Relaxed structures from a DFT study of Co(tmeda) adsorbed on Si-terminated CoSi2(111) precovered with 16.1 Si per nm²

They can include metastable forms and reference structures, such as a clean host or a free molecule. Learned potentials proposed many of the starting structures, and made any amorphous part.

A slab (C6Co37H16N2Si90), relaxed in rev-vdW-DF2 with the first 54 atoms held:
151
Lattice="11.3475 0 0 -5.6737 9.8272 0 0 0 32.5" pbc="T T F"
Si 0 2.184 6
Si 3.783 2.184 6
Si 7.565 2.184 6
Si -1.891 5.46 6
Si 1.891 5.46 6
Si 5.674 5.46 6
Si -3.782 8.735 6
Si 0 8.735 6
Si 3.783 8.735 6
Co 1.891 1.092 6.772
Co 5.674 1.092 6.772
Co 9.456 1.092 6.772
Co 0 4.368 6.772
Co 3.783 4.368 6.772
Co 7.565 4.368 6.772
Co -1.891 7.643 6.772
Co 1.891 7.643 6.772
Co 5.674 7.643 6.772
Si 0 0 7.544
Si 3.783 0 7.544
Si 7.565 0 7.544
Si -1.891 3.276 7.544
Si 1.891 3.276 7.544
Si 5.674 3.276 7.544
Si -3.783 6.552 7.544
Si 0 6.552 7.544
Si 3.783 6.552 7.544
Si 1.891 1.092 9.088
Si 5.674 1.092 9.088
Si 9.456 1.092 9.088
Si 0 4.368 9.088
Si 3.783 4.368 9.088
Si 7.565 4.368 9.088
Si -1.891 7.643 9.088
Si 1.891 7.643 9.088
Si 5.674 7.643 9.088
Co 0 0 9.861
Co 3.783 0 9.861
Co 7.565 0 9.861
Co -1.891 3.276 9.861
Co 1.891 3.276 9.861
Co 5.674 3.276 9.861
Co -3.783 6.552 9.861
Co 0 6.552 9.861
Co 3.783 6.552 9.861
Si 0 2.184 10.633
Si 3.783 2.184 10.633
Si 7.565 2.184 10.633
Si -1.891 5.46 10.633
Si 1.891 5.46 10.633
Si 5.674 5.46 10.633
Si -3.782 8.735 10.633
Si 0 8.735 10.633
Si 3.783 8.735 10.633
Si -1.857 3.248 12.183
Si 1.924 3.257 12.186
Si 5.705 3.257 12.188
Si -3.753 6.53 12.178
Si 0.035 6.53 12.18
Si 3.814 6.531 12.187
Si -5.647 9.812 12.184
Si -1.86 9.812 12.178
Si 1.931 9.811 12.184
Co -1.863 5.431 12.94
Co -3.765 8.723 12.941
Co 0.037 8.724 12.939
Co 0.031 2.17 12.958
Co 3.808 2.165 12.953
Co 7.591 2.169 12.951
Co 1.915 5.445 12.955
Co 5.702 5.446 12.952
Co 3.81 8.714 12.955
Si -1.87 7.63 13.647
Si 1.912 1.078 13.723
Si 5.696 1.081 13.719
Si 9.477 1.079 13.714
Si 0.021 4.354 13.726
Si 3.804 4.354 13.718
Si 7.585 4.353 13.72
Si 1.913 7.632 13.724
Si 5.694 7.631 13.723
Si -1.866 5.418 15.233
Si -3.775 8.727 15.235
Si 0.045 8.731 15.232
Si 0.032 2.172 15.265
Si 3.808 2.179 15.253
Si 7.588 2.171 15.257
Si 1.925 5.439 15.256
Si 5.69 5.439 15.252
Si 3.807 8.711 15.261
Co -1.863 7.622 15.939
Co 9.481 1.074 16.049
Co 1.923 1.075 16.074
Co 5.697 1.08 16.07
Co 0.027 4.359 16.082
Co 3.809 4.353 16.067
Co 7.584 4.354 16.073
Co 1.91 7.625 16.077
Co 5.698 7.621 16.076
Si -1.865 9.803 16.748
Si -1.871 3.258 16.786
Si 1.911 3.261 16.796
Si 5.696 3.262 16.794
Si -3.756 6.539 16.753
Si 0.017 6.542 16.767
Si 3.8 6.541 16.799
Si -5.654 9.814 16.784
Si 1.915 9.817 16.787
Si -1.878 7.627 18.105
Si 1.908 1.078 18.402
Si 5.705 1.087 18.397
Si 9.473 1.073 18.369
Si 0.016 4.38 18.413
Si 3.808 4.36 18.39
Si 7.581 4.359 18.402
Si 1.891 7.632 18.408
Si 5.682 7.633 18.406
Si -1.875 3.248 19.402
Si 1.919 3.272 19.417
Si 3.785 6.535 19.442
Si -3.72 6.58 19.399
Si -5.671 9.825 19.421
Si -1.865 9.754 19.371
Si 1.918 9.821 19.431
Si 5.687 3.271 19.451
Si -0.057 6.599 19.457
Co -1.906 7.654 20.249
H -1.665 5.268 21.637
H 0.41 4.393 21.71
H -4.152 8.617 22.03
H 2.783 0.051 22.095
N -2.165 7.892 22.276
H -0.595 9.31 22.344
C -3.214 8.918 22.516
H -3.64 6.447 22.598
C -1.802 5.386 22.726
C 0.31 4.263 22.798
H -0.117 7.624 22.758
C -0.892 8.39 22.865
H -0.141 3.26 22.982
C -2.623 6.646 22.967
H -2.43 4.521 23.056
H 1.318 4.277 23.237
N -0.487 5.348 23.355
H -3.383 9.037 23.604
H -1.04 8.611 23.941
H -2.704 6.868 24.049
C -0.564 5.239 24.804
H -1.092 4.313 25.13
H 0.452 5.222 25.223
H -1.091 6.101 25.235

A slab (C6Co37H16N2Si90, net moment 0.1 μB), relaxed in rev-vdW-DF2 with the first 54 atoms held:
151
Lattice="11.3475 0 0 -5.6737 9.8272 0 0 0 32.5" pbc="T T F"
Si 0 2.184 6
Si 3.783 2.184 6
Si 7.565 2.184 6
Si -1.891 5.46 6
Si 1.891 5.46 6
Si 5.674 5.46 6
Si -3.782 8.735 6
Si 0 8.735 6
Si 3.783 8.735 6
Co 1.891 1.092 6.772
Co 5.674 1.092 6.772
Co 9.456 1.092 6.772
Co 0 4.368 6.772
Co 3.783 4.368 6.772
Co 7.565 4.368 6.772
Co -1.891 7.643 6.772
Co 1.891 7.643 6.772
Co 5.674 7.643 6.772
Si 0 0 7.544
Si 3.783 0 7.544
Si 7.565 0 7.544
Si -1.891 3.276 7.544
Si 1.891 3.276 7.544
Si 5.674 3.276 7.544
Si -3.783 6.552 7.544
Si 0 6.552 7.544
Si 3.783 6.552 7.544
Si 1.891 1.092 9.088
Si 5.674 1.092 9.088
Si 9.456 1.092 9.088
Si 0 4.368 9.088
Si 3.783 4.368 9.088
Si 7.565 4.368 9.088
Si -1.891 7.643 9.088
Si 1.891 7.643 9.088
Si 5.674 7.643 9.088
Co 0 0 9.861
Co 3.783 0 9.861
Co 7.565 0 9.861
Co -1.891 3.276 9.861
Co 1.891 3.276 9.861
Co 5.674 3.276 9.861
Co -3.783 6.552 9.861
Co 0 6.552 9.861
Co 3.783 6.552 9.861
Si 0 2.184 10.633
Si 3.783 2.184 10.633
Si 7.565 2.184 10.633
Si -1.891 5.46 10.633
Si 1.891 5.46 10.633
Si 5.674 5.46 10.633
Si -3.782 8.735 10.633
Si 0 8.735 10.633
Si 3.783 8.735 10.633
Si -1.865 3.26 12.178
Si 1.924 3.256 12.179
Si 5.703 3.256 12.187
Si -3.762 6.541 12.18
Si 0.027 6.537 12.178
Si 3.818 6.537 12.185
Si -5.642 9.804 12.185
Si -1.86 9.81 12.187
Si 1.92 9.809 12.186
Co 0.023 2.162 12.945
Co 1.922 5.449 12.943
Co -1.882 5.455 12.939
Co 3.805 8.723 12.949
Co 3.805 2.17 12.956
Co 7.592 2.169 12.95
Co 5.698 5.44 12.955
Co -3.753 8.724 12.959
Co 0.025 8.718 12.952
Si 0.012 4.361 13.648
Si 1.908 1.081 13.724
Si 5.694 1.079 13.719
Si 9.475 1.078 13.723
Si 3.801 4.357 13.722
Si 7.583 4.354 13.721
Si -1.871 7.636 13.726
Si 1.912 7.634 13.721
Si 5.692 7.633 13.708
Si 0.019 2.155 15.236
Si 7.581 2.159 15.247
Si -1.901 5.466 15.231
Si 1.927 5.457 15.234
Si 3.816 2.164 15.257
Si 5.702 5.438 15.258
Si -3.75 8.723 15.264
Si 0.028 8.732 15.25
Si 3.799 8.726 15.252
Co -0.007 4.373 15.942
Co 5.69 7.632 16.041
Co 1.913 1.083 16.079
Co 5.698 1.079 16.069
Co 9.475 1.081 16.081
Co 7.586 4.338 16.075
Co 3.806 4.354 16.076
Co -1.855 7.639 16.085
Co 1.911 7.63 16.076
Si 1.882 3.284 16.707
Si -1.873 3.259 16.764
Si 5.693 3.262 16.794
Si -3.763 6.539 16.768
Si 0.026 6.541 16.774
Si 3.805 6.543 16.783
Si -5.655 9.81 16.782
Si -1.87 9.819 16.797
Si 1.914 9.811 16.798
Si -0.005 4.355 18.118
Si 1.933 1.03 18.408
Si 5.721 1.063 18.392
Si 9.498 1.06 18.407
Si 7.633 4.308 18.409
Si 3.869 4.36 18.403
Si -1.808 7.594 18.422
Si 1.934 7.598 18.401
Si 5.703 7.615 18.355
Si 1.879 3.293 19.238
Si -3.748 6.517 19.338
Si 3.845 6.535 19.442
Si -5.636 9.765 19.423
Si -1.827 9.791 19.437
Si 1.929 9.786 19.448
Si -1.781 3.249 19.477
Si 5.737 3.231 19.454
Si 0.08 6.435 19.492
Co 0.095 4.282 20.276
H 1.752 2.026 21.61
H -2.788 7.634 21.745
H 2.731 4.137 21.863
H 0.038 1.747 22.014
H 7.474 5.593 21.984
N 0.675 3.767 22.209
H -1.064 7.818 22.158
C 0.941 2.305 22.296
H 1.823 5.557 22.409
N -1.848 5.885 22.437
H 8.305 4.136 22.547
C 1.939 4.476 22.543
C -2.006 7.334 22.457
C 8.227 5.222 22.695
H -1.208 3.386 23.046
H 1.236 2.037 23.328
C -0.355 4.047 23.256
H 0.035 6.174 23.267
C -0.818 5.488 23.386
H -2.292 7.709 23.467
H 2.235 4.254 23.587
H 7.862 5.417 23.731
H 0.074 3.73 24.227
H -1.182 5.628 24.433

A slab (C6Co37H16N2Si90), relaxed in rev-vdW-DF2 with the first 54 atoms held:
151
Lattice="11.3475 0 0 -5.6737 9.8272 0 0 0 32.5" pbc="T T F"
Si 0 2.184 6
Si 3.783 2.184 6
Si 7.565 2.184 6
Si -1.891 5.46 6
Si 1.891 5.46 6
Si 5.674 5.46 6
Si -3.782 8.735 6
Si 0 8.735 6
Si 3.783 8.735 6
Co 1.891 1.092 6.772
Co 5.674 1.092 6.772
Co 9.456 1.092 6.772
Co 0 4.368 6.772
Co 3.783 4.368 6.772
Co 7.565 4.368 6.772
Co -1.891 7.643 6.772
Co 1.891 7.643 6.772
Co 5.674 7.643 6.772
Si 0 0 7.544
Si 3.783 0 7.544
Si 7.565 0 7.544
Si -1.891 3.276 7.544
Si 1.891 3.276 7.544
Si 5.674 3.276 7.544
Si -3.783 6.552 7.544
Si 0 6.552 7.544
Si 3.783 6.552 7.544
Si 1.891 1.092 9.088
Si 5.674 1.092 9.088
Si 9.456 1.092 9.088
Si 0 4.368 9.088
Si 3.783 4.368 9.088
Si 7.565 4.368 9.088
Si -1.891 7.643 9.088
Si 1.891 7.643 9.088
Si 5.674 7.643 9.088
Co 0 0 9.861
Co 3.783 0 9.861
Co 7.565 0 9.861
Co -1.891 3.276 9.861
Co 1.891 3.276 9.861
Co 5.674 3.276 9.861
Co -3.783 6.552 9.861
Co 0 6.552 9.861
Co 3.783 6.552 9.861
Si 0 2.184 10.633
Si 3.783 2.184 10.633
Si 7.565 2.184 10.633
Si -1.891 5.46 10.633
Si 1.891 5.46 10.633
Si 5.674 5.46 10.633
Si -3.782 8.735 10.633
Si 0 8.735 10.633
Si 3.783 8.735 10.633
Si -1.865 3.258 12.178
Si 1.917 3.26 12.179
Si 5.703 3.263 12.188
Si -3.757 6.532 12.182
Si 0.027 6.534 12.181
Si 3.811 6.536 12.186
Si -5.649 9.807 12.178
Si -1.868 9.81 12.184
Si 1.922 9.809 12.182
Co 0.021 2.167 12.938
Co 3.805 2.173 12.949
Co -1.873 5.442 12.944
Co -3.766 8.714 12.948
Co 0.026 8.721 12.944
Co 7.591 2.17 12.95
Co 1.915 5.442 12.954
Co 5.699 5.451 12.966
Co 3.811 8.721 12.958
Si 1.907 1.078 13.696
Si 5.691 1.081 13.703
Si 9.474 1.08 13.713
Si 0.014 4.356 13.696
Si 3.803 4.359 13.714
Si 7.582 4.355 13.716
Si -1.872 7.631 13.702
Si 1.911 7.632 13.705
Si 5.689 7.633 13.735
Si 0.012 2.174 15.22
Si 3.797 2.174 15.244
Si 7.586 2.165 15.247
Si -1.883 5.453 15.24
Si -3.764 8.711 15.243
Si 0.019 8.728 15.238
Si 1.912 5.448 15.252
Si 5.7 5.461 15.266
Si 3.8 8.72 15.254
Co 1.895 1.066 16.036
Co 5.681 1.081 16.045
Co -0.004 4.353 16.04
Co -1.868 7.639 16.044
Co 1.902 7.635 16.046
Co 9.487 1.081 16.073
Co 3.817 4.364 16.069
Co 7.582 4.351 16.069
Co 5.694 7.642 16.119
Si -1.885 3.263 16.744
Si 1.906 3.261 16.67
Si 0.014 6.545 16.747
Si -5.655 9.82 16.721
Si -1.881 9.82 16.747
Si 5.697 3.256 16.761
Si -3.751 6.54 16.779
Si 3.787 6.55 16.773
Si 1.899 9.822 16.756
Si -0.01 4.368 18.343
Si 1.829 1.054 18.36
Si 5.666 1.102 18.367
Si 9.543 1.069 18.384
Si 7.586 4.34 18.382
Si 3.923 4.39 18.386
Si 1.915 7.638 18.366
Si 5.717 7.637 18.441
Si -1.859 7.652 18.365
Si 1.962 3.308 19.131
Si 3.758 0.013 19.399
Si 7.59 0.025 19.354
Si -1.867 3.248 19.409
Si -3.709 6.516 19.395
Si 0.022 6.543 19.396
Si 3.797 6.543 19.401
Si 5.74 3.25 19.473
Si 5.653 9.771 19.56
Co 0.127 2.171 19.855
H 0.536 4.638 21.523
H 5.392 6.973 21.631
H 3.34 8.1 21.69
H 2.372 1.544 21.831
H 2.439 3.314 21.805
N 0.471 2.542 21.883
H 8.896 0.006 22.037
H -4.428 7.818 22.003
N 5.193 9.036 22.025
H -1.047 4.019 22.06
C 1.914 2.454 22.24
C 0.038 3.929 22.198
C 5.853 7.746 22.26
C 3.757 8.912 22.301
H 9.978 1.713 22.457
H 1.233 0.134 22.753
C -0.322 1.649 22.783
C 0.148 0.203 22.907
H 0.3 4.175 23.246
H 2.035 2.48 23.34
H 5.758 7.444 23.325
H 3.585 8.682 23.375
H -0.267 2.093 23.797
H 5.638 9.713 23.957

A slab (C6Co37H16N2Si90), relaxed in rev-vdW-DF2 with the first 54 atoms held:
151
Lattice="11.3475 0 0 -5.6737 9.8272 0 0 0 32.5" pbc="T T F"
Si 0 2.184 6
Si 3.783 2.184 6
Si 7.565 2.184 6
Si -1.891 5.46 6
Si 1.891 5.46 6
Si 5.674 5.46 6
Si -3.782 8.735 6
Si 0 8.735 6
Si 3.783 8.735 6
Co 1.891 1.092 6.772
Co 5.674 1.092 6.772
Co 9.456 1.092 6.772
Co 0 4.368 6.772
Co 3.783 4.368 6.772
Co 7.565 4.368 6.772
Co -1.891 7.643 6.772
Co 1.891 7.643 6.772
Co 5.674 7.643 6.772
Si 0 0 7.544
Si 3.783 0 7.544
Si 7.565 0 7.544
Si -1.891 3.276 7.544
Si 1.891 3.276 7.544
Si 5.674 3.276 7.544
Si -3.783 6.552 7.544
Si 0 6.552 7.544
Si 3.783 6.552 7.544
Si 1.891 1.092 9.088
Si 5.674 1.092 9.088
Si 9.456 1.092 9.088
Si 0 4.368 9.088
Si 3.783 4.368 9.088
Si 7.565 4.368 9.088
Si -1.891 7.643 9.088
Si 1.891 7.643 9.088
Si 5.674 7.643 9.088
Co 0 0 9.861
Co 3.783 0 9.861
Co 7.565 0 9.861
Co -1.891 3.276 9.861
Co 1.891 3.276 9.861
Co 5.674 3.276 9.861
Co -3.783 6.552 9.861
Co 0 6.552 9.861
Co 3.783 6.552 9.861
Si 0 2.184 10.633
Si 3.783 2.184 10.633
Si 7.565 2.184 10.633
Si -1.891 5.46 10.633
Si 1.891 5.46 10.633
Si 5.674 5.46 10.633
Si -3.782 8.735 10.633
Si 0 8.735 10.633
Si 3.783 8.735 10.633
Si -1.86 3.261 12.178
Si 1.932 3.26 12.184
Si 5.7 3.261 12.184
Si -3.749 6.533 12.186
Si 0.032 6.533 12.188
Si 3.817 6.524 12.183
Si -5.638 9.806 12.179
Si -1.859 9.807 12.187
Si 1.921 9.806 12.178
Co 0.037 2.173 12.939
Co 7.583 2.172 12.941
Co 3.811 8.707 12.94
Co 3.811 2.163 12.955
Co -1.866 5.441 12.953
Co 1.918 5.445 12.951
Co 5.705 5.446 12.958
Co -3.758 8.721 12.955
Co 0.029 8.722 12.952
Si 9.478 1.079 13.647
Si 1.913 1.081 13.724
Si 5.695 1.08 13.723
Si 0.022 4.357 13.719
Si 3.804 4.355 13.714
Si 7.586 4.354 13.722
Si -1.869 7.631 13.718
Si 1.912 7.63 13.721
Si 5.695 7.63 13.726
Si 0.045 2.181 15.232
Si 7.573 2.177 15.235
Si 3.809 8.694 15.233
Si 3.808 2.161 15.261
Si 1.915 5.448 15.257
Si 5.707 5.449 15.265
Si -1.865 5.456 15.253
Si -3.747 8.716 15.256
Si 0.017 8.716 15.252
Co 9.485 1.071 15.938
Co 3.808 4.351 16.049
Co 1.911 1.075 16.078
Co 5.699 1.07 16.077
Co 0.024 4.357 16.07
Co 7.598 4.352 16.073
Co -1.864 7.63 16.067
Co 1.911 7.631 16.073
Co 5.702 7.636 16.082
Si -1.864 3.253 16.747
Si 1.916 3.266 16.787
Si 5.694 3.263 16.784
Si -3.761 6.537 16.796
Si 0.023 6.539 16.794
Si 3.803 6.535 16.787
Si -5.656 9.818 16.767
Si -1.873 9.818 16.8
Si 1.919 9.816 16.754
Si 9.471 1.077 18.105
Si 1.893 1.083 18.408
Si 5.684 1.082 18.407
Si 0.034 4.366 18.397
Si 3.801 4.352 18.37
Si 7.582 4.356 18.401
Si -1.864 7.637 18.39
Si 1.91 7.637 18.402
Si 5.691 7.658 18.413
Si 7.629 0.031 19.403
Si 9.484 3.205 19.367
Si 1.92 3.272 19.431
Si 5.678 3.275 19.421
Si -3.753 6.549 19.415
Si 3.8 6.527 19.404
Si -1.887 9.813 19.442
Si 11.292 0.05 19.456
Si 0.016 6.549 19.45
Co 9.444 1.107 20.249
H 6.091 7.677 21.694
H 4.017 8.552 21.651
H 7.203 2.069 22.035
H 8.453 3.341 22.082
N 9.196 1.362 22.274
H -0.594 2.794 22.322
C 8.14 2.381 22.513
H 2.06 9.737 22.622
H -0.098 1.116 22.744
C 3.904 8.688 22.74
C 6.021 7.574 22.786
C -0.879 1.875 22.852
C 8.753 0.118 22.98
H 5.58 6.574 23.007
H 3.29 7.825 23.099
H -4.307 7.602 23.197
N 5.234 8.667 23.338
H 7.977 2.507 23.6
H -1.022 2.104 23.926
H 8.681 0.348 24.061
C 5.193 8.593 24.79
H 4.676 7.673 25.151
H 6.219 8.587 25.184
H 4.676 9.464 25.215

A slab (C6Co37H16N2Si90), relaxed in rev-vdW-DF2 with the first 54 atoms held:
151
Lattice="11.3475 0 0 -5.6737 9.8272 0 0 0 32.5" pbc="T T F"
Si 0 2.184 6
Si 3.783 2.184 6
Si 7.565 2.184 6
Si -1.891 5.46 6
Si 1.891 5.46 6
Si 5.674 5.46 6
Si -3.782 8.735 6
Si 0 8.735 6
Si 3.783 8.735 6
Co 1.891 1.092 6.772
Co 5.674 1.092 6.772
Co 9.456 1.092 6.772
Co 0 4.368 6.772
Co 3.783 4.368 6.772
Co 7.565 4.368 6.772
Co -1.891 7.643 6.772
Co 1.891 7.643 6.772
Co 5.674 7.643 6.772
Si 0 0 7.544
Si 3.783 0 7.544
Si 7.565 0 7.544
Si -1.891 3.276 7.544
Si 1.891 3.276 7.544
Si 5.674 3.276 7.544
Si -3.783 6.552 7.544
Si 0 6.552 7.544
Si 3.783 6.552 7.544
Si 1.891 1.092 9.088
Si 5.674 1.092 9.088
Si 9.456 1.092 9.088
Si 0 4.368 9.088
Si 3.783 4.368 9.088
Si 7.565 4.368 9.088
Si -1.891 7.643 9.088
Si 1.891 7.643 9.088
Si 5.674 7.643 9.088
Co 0 0 9.861
Co 3.783 0 9.861
Co 7.565 0 9.861
Co -1.891 3.276 9.861
Co 1.891 3.276 9.861
Co 5.674 3.276 9.861
Co -3.783 6.552 9.861
Co 0 6.552 9.861
Co 3.783 6.552 9.861
Si 0 2.184 10.633
Si 3.783 2.184 10.633
Si 7.565 2.184 10.633
Si -1.891 5.46 10.633
Si 1.891 5.46 10.633
Si 5.674 5.46 10.633
Si -3.782 8.735 10.633
Si 0 8.735 10.633
Si 3.783 8.735 10.633
Si -1.864 3.251 12.176
Si 1.915 3.258 12.187
Si 5.703 3.257 12.185
Si -3.759 6.53 12.177
Si 0.025 6.529 12.18
Si 3.807 6.534 12.19
Si -5.654 9.822 12.181
Si -1.866 9.817 12.173
Si 1.927 9.822 12.182
Co 3.805 2.167 12.95
Co -3.769 8.729 12.933
Co 0.036 8.729 12.928
Co 0.023 2.175 12.97
Co 7.589 2.172 12.963
Co -1.869 5.43 12.952
Co 1.906 5.443 12.959
Co 5.699 5.441 12.954
Co 3.805 8.726 12.953
Si -1.872 7.638 13.633
Si 1.912 1.08 13.719
Si 5.69 1.081 13.72
Si 9.474 1.081 13.73
Si 0.018 4.356 13.741
Si 3.799 4.352 13.715
Si 7.578 4.354 13.733
Si 1.909 7.634 13.715
Si 5.692 7.632 13.703
Si 3.799 2.179 15.245
Si -1.875 5.446 15.234
Si 5.681 5.433 15.249
Si -3.787 8.737 15.221
Si 0.041 8.74 15.215
Si 0.038 2.168 15.267
Si 7.562 2.162 15.258
Si 1.908 5.441 15.255
Si 3.797 8.726 15.251
Co -1.868 7.653 15.924
Co 5.682 7.622 16.043
Co 1.921 1.078 16.083
Co 5.682 1.078 16.085
Co 9.472 1.078 16.103
Co 0.018 4.364 16.134
Co 3.793 4.354 16.066
Co 7.569 4.352 16.117
Co 1.908 7.635 16.065
Si -1.881 3.262 16.613
Si -3.758 6.561 16.716
Si 0.01 6.564 16.748
Si 1.909 3.254 16.8
Si 5.669 3.252 16.793
Si 3.79 6.541 16.764
Si -5.65 9.805 16.775
Si -1.874 9.813 16.765
Si 1.897 9.815 16.792
Si -1.869 7.628 18.086
Si 1.936 1.037 18.412
Si 5.655 1.026 18.413
Si 9.463 1.047 18.438
Si 3.782 4.362 18.381
Si 1.916 7.619 18.387
Si 5.632 7.603 18.358
Si 7.509 4.337 18.457
Si 0.051 4.371 18.475
Si 9.45 3.274 19.316
Si -3.758 6.596 19.283
Si 1.956 3.231 19.443
Si 5.6 3.215 19.445
Si -0.025 6.613 19.395
Si 5.706 9.75 19.387
Si 1.882 9.772 19.445
Si 3.777 6.519 19.461
Si -1.887 9.697 19.512
Co -1.919 7.546 20.208
H -0.769 5.066 21.31
H 10.336 1.321 21.393
H 0.177 2.657 21.438
N -1.863 3.267 21.45
H 8.035 1.742 21.614
H 7.889 5.402 21.594
H 7.36 3.382 21.688
C -0.79 2.305 21.825
C 8.203 2.757 22.005
C -1.474 4.607 22.023
H -4.299 7.558 22.064
N -2.254 7.001 22.177
C -2.631 5.562 22.303
H -3.184 8.867 22.53
H -0.194 6.786 22.658
C -3.409 7.801 22.659
H -0.744 2.223 22.925
H -0.878 8.398 22.938
H -0.925 4.405 22.959
C -1.079 7.323 23.019
H 8.264 2.722 23.107
H -3.024 5.391 23.326
H -3.604 7.583 23.728
H -1.274 7.063 24.079
